Relaxed point defects in Mo3Sb5Te2 (I4/mmm)

Each is one defect in a periodic cell, named by the atoms that it adds and removes. Nearby atoms may have rearranged, and its site needn't be the most stable one. Unless it was free, the lattice is the bulk crystal's, which may come from another functional.

One interstitial H atom (HMo18Sb30Te12, charge +1), loosely relaxed in r2SCAN+rVV10:
61
Lattice="-9.5477 0 0 0 9.5477 0 -4.7739 4.7739 -14.5109" pbc="T T T"
Mo -11.024 4.771 -14.479
Mo -8.035 4.775 -14.468
Te -9.53 7.143 -14.469
Mo -14.299 8.038 -14.494
Te -7.125 9.544 -14.492
Te -11.936 9.553 -14.468
Mo -14.307 11.043 -14.478
Te -9.53 11.958 -14.479
Mo -9.53 9.553 -12.992
Sb -12.742 6.333 -12.896
Sb -6.308 6.326 -12.902
Sb -12.757 12.776 -12.903
Sb -6.318 12.767 -12.893
Sb -9.534 4.784 -12.057
Sb -4.759 9.556 -12.064
Sb -11.083 8.002 -11.219
Sb -7.983 8.009 -11.216
Sb -11.083 11.101 -11.216
Sb -7.981 11.113 -11.224
Mo -4.758 4.782 -11.137
Mo -9.536 3.283 -9.653
Te -4.766 7.196 -9.651
Mo -6.261 9.565 -9.653
Te -11.896 4.793 -9.649
Te -7.169 4.78 -9.639
Mo -9.53 6.289 -9.638
Mo -3.259 9.555 -9.639
Te -4.752 11.923 -9.638
Mo -4.76 4.788 -8.156
Sb -11.089 8.006 -8.066
Sb -7.985 8.023 -8.076
Sb -11.084 11.111 -8.073
Sb -7.978 11.122 -8.068
Sb -9.534 4.779 -7.231
Sb -4.762 9.567 -7.225
Sb -6.316 3.237 -6.388
Sb -3.22 3.236 -6.383
Sb -6.305 6.343 -6.39
Sb -3.204 6.347 -6.398
Mo -9.535 9.575 -6.297
Te -9.525 2.435 -4.801
Mo -11.037 4.791 -4.823
Mo -8.029 4.803 -4.809
Te -9.537 7.169 -4.841
Mo -4.755 8.064 -4.815
Te -7.123 9.558 -4.815
Te -2.398 9.578 -4.801
Mo -4.769 11.069 -4.792
Mo -9.533 9.556 -3.311
Sb -6.327 3.232 -3.22
Sb -3.212 3.237 -3.233
Sb -6.292 6.339 -3.243
Sb -3.216 6.344 -3.238
Sb -9.556 5.019 -2.473
Sb -4.753 9.552 -2.388
H -9.245 3.357 -1.744
Sb -7.94 1.494 -1.55
Sb -1.56 1.531 -1.535
Mo -4.76 4.782 -1.462
Sb -7.97 8 -1.539
Sb -1.553 8.013 -1.542
